Relaxed surfaces of ScAs (P63/mmc)

Miller indices refer to the conventional cell with roughly a = 3.9 Å, c = 19.3 Å. A slab's termination, or an adsorbate's site, needn't be the most stable one. Unless it was free, the lattice is the bulk crystal's, which may come from another functional.

A (10-10) slab (18 As and 18 Sc atoms), relaxed in RPBE:
36
Lattice="3.9061 0 0 0 19.4575 0 0 0 28.431" pbc="T T F"
As 0 14.593 7.776
Sc 1.953 12.98 8.79
Sc 1.953 16.206 8.79
As 0 11.278 9.709
As 0 17.908 9.709
Sc 1.953 9.823 10.932
Sc 1.953 19.363 10.932
As 1.953 14.593 11.061
As 0 1.61 11.846
As 0 8.119 11.846
Sc 0 12.905 12.017
Sc 0 16.281 12.017
Sc 1.953 3.046 13.079
Sc 1.953 6.682 13.079
As 1.953 11.338 13.137
As 1.953 17.849 13.137
As 0 4.864 13.92
Sc 0 0 14.215
Sc 0 9.729 14.215
As 0 14.593 14.511
As 1.953 1.609 15.294
As 1.953 8.12 15.294
Sc 1.953 12.775 15.352
Sc 1.953 16.411 15.352
Sc 0 3.177 16.414
Sc 0 6.552 16.414
As 0 11.339 16.585
As 0 17.847 16.585
As 1.953 4.864 17.37
Sc 1.953 0.094 17.499
Sc 1.953 9.634 17.499
As 0 1.549 18.722
As 0 8.18 18.722
Sc 1.953 3.251 19.641
Sc 1.953 6.478 19.641
As 0 4.864 20.655

A (10-10) slab with N added as an adsorbate (36 As, 1 N and 36 Sc atoms), relaxed in RPBE with the first 56 atoms held:
73
Lattice="7.8121 0 0 0 19.4575 0 0 0 28.431" pbc="T T F"
As 0 14.593 6.526
As 3.906 14.593 6.526
Sc 1.953 12.98 7.54
Sc 5.859 12.98 7.54
Sc 1.953 16.206 7.54
Sc 5.859 16.206 7.54
As 0 11.278 8.459
As 3.906 11.278 8.459
As 0 17.908 8.459
As 3.906 17.908 8.459
Sc 1.953 9.823 9.682
Sc 5.859 9.823 9.682
Sc 1.953 19.363 9.682
Sc 5.859 19.363 9.682
As 1.953 14.593 9.811
As 5.859 14.593 9.811
As 0 1.61 10.596
As 3.906 1.61 10.596
As 0 8.119 10.596
As 3.906 8.119 10.596
Sc 0 12.905 10.767
Sc 3.906 12.905 10.767
Sc 0 16.281 10.767
Sc 3.906 16.281 10.767
Sc 1.953 3.046 11.829
Sc 5.859 3.046 11.829
Sc 1.953 6.682 11.829
Sc 5.859 6.682 11.829
As 1.953 11.338 11.887
As 5.859 11.338 11.887
As 1.953 17.849 11.887
As 5.859 17.849 11.887
As 0 4.864 12.67
As 3.906 4.864 12.67
Sc 0 0 12.965
Sc 3.906 0 12.965
Sc 0 9.729 12.965
Sc 3.906 9.729 12.965
As 0 14.593 13.261
As 3.906 14.593 13.261
As 1.953 1.609 14.044
As 5.859 1.609 14.044
As 1.953 8.12 14.044
As 5.859 8.12 14.044
Sc 1.953 12.775 14.102
Sc 5.859 12.775 14.102
Sc 1.953 16.411 14.102
Sc 5.859 16.411 14.102
Sc 0 3.177 15.164
Sc 3.906 3.177 15.164
Sc 0 6.552 15.164
Sc 3.906 6.552 15.164
As 0 11.339 15.335
As 3.906 11.339 15.335
As 0 17.847 15.335
As 3.906 17.847 15.335
As 1.936 4.86 16.183
As 5.876 4.86 16.182
Sc 1.928 9.655 16.23
Sc 5.884 9.656 16.23
Sc 1.988 0.097 16.252
Sc 5.824 0.097 16.251
As 0 1.533 17.306
As 3.906 8.259 17.448
As 3.906 1.566 17.518
As 0 8.153 17.502
Sc 2.089 6.537 18.348
Sc 5.722 6.537 18.346
Sc 1.853 3.227 18.533
Sc 5.961 3.226 18.537
As 3.907 4.901 19.475
N 0.002 3.332 19.558
As 7.811 5.173 19.583

A (10-10) slab with N added as an adsorbate (36 As, 1 N and 36 Sc atoms), relaxed in RPBE with the first 56 atoms held:
73
Lattice="7.8121 0 0 0 19.4575 0 0 0 28.431" pbc="T T F"
As 0 14.593 6.526
As 3.906 14.593 6.526
Sc 1.953 12.98 7.54
Sc 5.859 12.98 7.54
Sc 1.953 16.206 7.54
Sc 5.859 16.206 7.54
As 0 11.278 8.459
As 3.906 11.278 8.459
As 0 17.908 8.459
As 3.906 17.908 8.459
Sc 1.953 9.823 9.682
Sc 5.859 9.823 9.682
Sc 1.953 19.363 9.682
Sc 5.859 19.363 9.682
As 1.953 14.593 9.811
As 5.859 14.593 9.811
As 0 1.61 10.596
As 3.906 1.61 10.596
As 0 8.119 10.596
As 3.906 8.119 10.596
Sc 0 12.905 10.767
Sc 3.906 12.905 10.767
Sc 0 16.281 10.767
Sc 3.906 16.281 10.767
Sc 1.953 3.046 11.829
Sc 5.859 3.046 11.829
Sc 1.953 6.682 11.829
Sc 5.859 6.682 11.829
As 1.953 11.338 11.887
As 5.859 11.338 11.887
As 1.953 17.849 11.887
As 5.859 17.849 11.887
As 0 4.864 12.67
As 3.906 4.864 12.67
Sc 0 0 12.965
Sc 3.906 0 12.965
Sc 0 9.729 12.965
Sc 3.906 9.729 12.965
As 0 14.593 13.261
As 3.906 14.593 13.261
As 1.953 1.609 14.044
As 5.859 1.609 14.044
As 1.953 8.12 14.044
As 5.859 8.12 14.044
Sc 1.953 12.775 14.102
Sc 5.859 12.775 14.102
Sc 1.953 16.411 14.102
Sc 5.859 16.411 14.102
Sc 0 3.177 15.164
Sc 3.906 3.177 15.164
Sc 0 6.552 15.164
Sc 3.906 6.552 15.164
As 0 11.339 15.335
As 3.906 11.339 15.335
As 0 17.847 15.335
As 3.906 17.847 15.335
As 1.953 4.864 16.136
Sc 1.953 0.088 16.242
Sc 5.859 0.085 16.237
As 5.859 4.864 16.199
Sc 1.953 9.64 16.242
Sc 5.859 9.644 16.237
As 3.928 1.542 17.469
As 7.79 1.542 17.469
As 3.928 8.187 17.469
As 7.79 8.187 17.469
Sc 1.953 3.192 18.363
Sc 5.859 3.204 18.414
Sc 1.953 6.537 18.362
Sc 5.859 6.524 18.413
N 1.953 4.864 19.442
As 4.002 4.863 19.908
As 7.716 4.863 19.908

A (10-10) slab (36 As and 36 Sc atoms), relaxed in RPBE with the first 56 atoms held:
72
Lattice="7.8121 0 0 0 19.4575 0 0 0 28.431" pbc="T T F"
As 0 14.593 6.526
As 3.906 14.593 6.526
Sc 1.953 12.98 7.54
Sc 5.859 12.98 7.54
Sc 1.953 16.206 7.54
Sc 5.859 16.206 7.54
As 0 11.278 8.459
As 3.906 11.278 8.459
As 0 17.908 8.459
As 3.906 17.908 8.459
Sc 1.953 9.823 9.682
Sc 5.859 9.823 9.682
Sc 1.953 19.363 9.682
Sc 5.859 19.363 9.682
As 1.953 14.593 9.811
As 5.859 14.593 9.811
As 0 1.61 10.596
As 3.906 1.61 10.596
As 0 8.119 10.596
As 3.906 8.119 10.596
Sc 0 12.905 10.767
Sc 3.906 12.905 10.767
Sc 0 16.281 10.767
Sc 3.906 16.281 10.767
Sc 1.953 3.046 11.829
Sc 5.859 3.046 11.829
Sc 1.953 6.682 11.829
Sc 5.859 6.682 11.829
As 1.953 11.338 11.887
As 5.859 11.338 11.887
As 1.953 17.849 11.887
As 5.859 17.849 11.887
As 0 4.864 12.67
As 3.906 4.864 12.67
Sc 0 0 12.965
Sc 3.906 0 12.965
Sc 0 9.729 12.965
Sc 3.906 9.729 12.965
As 0 14.593 13.261
As 3.906 14.593 13.261
As 1.953 1.609 14.044
As 5.859 1.609 14.044
As 1.953 8.12 14.044
As 5.859 8.12 14.044
Sc 1.953 12.775 14.102
Sc 5.859 12.775 14.102
Sc 1.953 16.411 14.102
Sc 5.859 16.411 14.102
Sc 0 3.177 15.164
Sc 3.906 3.177 15.164
Sc 0 6.552 15.164
Sc 3.906 6.552 15.164
As 0 11.339 15.335
As 3.906 11.339 15.335
As 0 17.847 15.335
As 3.906 17.847 15.335
As 1.953 4.864 16.124
As 5.859 4.864 16.124
Sc 1.953 0.094 16.25
Sc 5.859 0.094 16.25
Sc 1.953 9.633 16.249
Sc 5.859 9.634 16.249
As 0 1.549 17.472
As 3.906 1.548 17.474
As 0 8.178 17.472
As 3.906 8.178 17.474
Sc 1.953 3.248 18.396
Sc 5.859 3.248 18.395
Sc 1.952 6.477 18.395
Sc 5.86 6.477 18.395
As 0 4.86 19.412
As 3.906 4.864 19.41
